Relaxed structures: K2SiH6

In K2SiH6, one H atom in 24 was replaced by O, F or Cl. All runs used one cell of 36 atoms, in which the atoms and the lattice relaxed.

K2SiH6 (Fm-3m), relaxed in r2SCAN (VASP):
{"group": "Fm-3m", "cell": {"a": 7.747}, "sites": [["H", "24e", 0, 0, 0.2069], ["K", "8c", 0.25, 0.25, 0.25], ["Si", "4a", 0, 0, 0]]}

O substituting for H in K2SiH6 (Fm-3m), 1 in 24, spin-polarized, relaxed in r2SCAN (VASP):
{"group": "P4mm", "cell": {"a": 7.67, "c": 8.039}, "sites": [["H", "1a", 0, 0, 0.197], ["H", "1a", 0, 0, 0.7977], ["H", "1b", 0.5, 0.5, 0.207], ["H", "2c", 0, 0.5, 0.294], ["H", "2c", 0, 0.5, 0.694], ["H", "4e", 0, 0.2089, 0.998], ["H", "4e", 0, 0.2907, 0.4942], ["H", "4f", 0.207, 0.5, 0.4931], ["H", "4f", 0.2888, 0.5, 0.0251], ["K", "4d", 0.2494, 0.2494, 0.2533], ["K", "4d", 0.2592, 0.2592, 0.7448], ["O", "1b", 0.5, 0.5, 0.7994], ["Si", "1a", 0, 0, 0.9962], ["Si", "1b", 0.5, 0.5, 0.0047], ["Si", "2c", 0, 0.5, 0.4942]]}

O substituting for H in K2SiH6 (Fm-3m), 1 in 24, spin-polarized, relaxed in PBEsol (VASP):
{"group": "P4mm", "cell": {"a": 7.625, "c": 7.902}, "sites": [["H", "1a", 0, 0, 0.2022], ["H", "1a", 0, 0, 0.7921], ["H", "1b", 0.5, 0.5, 0.2132], ["H", "2c", 0, 0.5, 0.2884], ["H", "2c", 0, 0.5, 0.6985], ["H", "4e", 0, 0.2119, 0.9979], ["H", "4e", 0, 0.2873, 0.4938], ["H", "4f", 0.2099, 0.5, 0.4927], ["H", "4f", 0.2854, 0.5, 0.0261], ["K", "4d", 0.2504, 0.2504, 0.2507], ["K", "4d", 0.2599, 0.2599, 0.7475], ["O", "1b", 0.5, 0.5, 0.7951], ["Si", "1a", 0, 0, 0.996], ["Si", "1b", 0.5, 0.5, 0.0054], ["Si", "2c", 0, 0.5, 0.4937]]}

F substituting for H in K2SiH6 (Fm-3m), 1 in 24, relaxed in r2SCAN (VASP):
{"group": "P4mm", "cell": {"a": 7.747, "c": 7.803}, "sites": [["F", "1b", 0.5, 0.5, 0.7845], ["H", "1a", 0, 0, 0.203], ["H", "1a", 0, 0, 0.792], ["H", "1b", 0.5, 0.5, 0.2155], ["H", "2c", 0, 0.5, 0.2923], ["H", "2c", 0, 0.5, 0.7038], ["H", "4e", 0, 0.207, 0.9977], ["H", "4e", 0, 0.2928, 0.4983], ["H", "4f", 0.2062, 0.5, 0.4975], ["H", "4f", 0.2954, 0.5, 0.0099], ["K", "4d", 0.2474, 0.2474, 0.2508], ["K", "4d", 0.2514, 0.2514, 0.7472], ["Si", "1a", 0, 0, 0.9971], ["Si", "1b", 0.5, 0.5, 0.0143], ["Si", "2c", 0, 0.5, 0.4979]]}

F substituting for H in K2SiH6 (Fm-3m), 1 in 24, relaxed in PBEsol (VASP):
{"group": "P4mm", "cell": {"a": 7.684, "c": 7.732}, "sites": [["F", "1b", 0.5, 0.5, 0.7829], ["H", "1a", 0, 0, 0.2067], ["H", "1a", 0, 0, 0.788], ["H", "1b", 0.5, 0.5, 0.2203], ["H", "2c", 0, 0.5, 0.288], ["H", "2c", 0, 0.5, 0.7072], ["H", "4e", 0, 0.2106, 0.9976], ["H", "4e", 0, 0.289, 0.4979], ["H", "4f", 0.2097, 0.5, 0.497], ["H", "4f", 0.2916, 0.5, 0.0111], ["K", "4d", 0.2473, 0.2473, 0.2506], ["K", "4d", 0.2505, 0.2505, 0.7469], ["Si", "1a", 0, 0, 0.997], ["Si", "1b", 0.5, 0.5, 0.0155], ["Si", "2c", 0, 0.5, 0.4974]]}

Cl substituting for H in K2SiH6 (Fm-3m), 1 in 24, relaxed in r2SCAN (VASP):
{"group": "P4mm", "cell": {"a": 7.952, "c": 7.836}, "sites": [["Cl", "1b", 0.5, 0.5, 0.7229], ["H", "1a", 0, 0, 0.2068], ["H", "1a", 0, 0, 0.7975], ["H", "1b", 0.5, 0.5, 0.2378], ["H", "2c", 0, 0.5, 0.287], ["H", "2c", 0, 0.5, 0.6989], ["H", "4e", 0, 0.2018, 0.0015], ["H", "4e", 0, 0.2956, 0.4934], ["H", "4f", 0.1984, 0.5, 0.4912], ["H", "4f", 0.3027, 0.5, 0.024], ["K", "4d", 0.2381, 0.2381, 0.7435], ["K", "4d", 0.2458, 0.2458, 0.2554], ["Si", "1a", 0, 0, 0.0029], ["Si", "1b", 0.5, 0.5, 0.04], ["Si", "2c", 0, 0.5, 0.4923]]}

Cl substituting for H in K2SiH6 (Fm-3m), 1 in 24, relaxed in PBEsol (VASP):
{"group": "P4mm", "cell": {"a": 7.876, "c": 7.747}, "sites": [["Cl", "1b", 0.5, 0.5, 0.7217], ["H", "1a", 0, 0, 0.2116], ["H", "1a", 0, 0, 0.7939], ["H", "1b", 0.5, 0.5, 0.2392], ["H", "2c", 0, 0.5, 0.2831], ["H", "2c", 0, 0.5, 0.7034], ["H", "4e", 0, 0.2056, 0.002], ["H", "4e", 0, 0.2918, 0.4937], ["H", "4f", 0.2024, 0.5, 0.492], ["H", "4f", 0.2984, 0.5, 0.0222], ["K", "4d", 0.2377, 0.2377, 0.7441], ["K", "4d", 0.2462, 0.2462, 0.2548], ["Si", "1a", 0, 0, 0.0036], ["Si", "1b", 0.5, 0.5, 0.0366], ["Si", "2c", 0, 0.5, 0.4927]]}
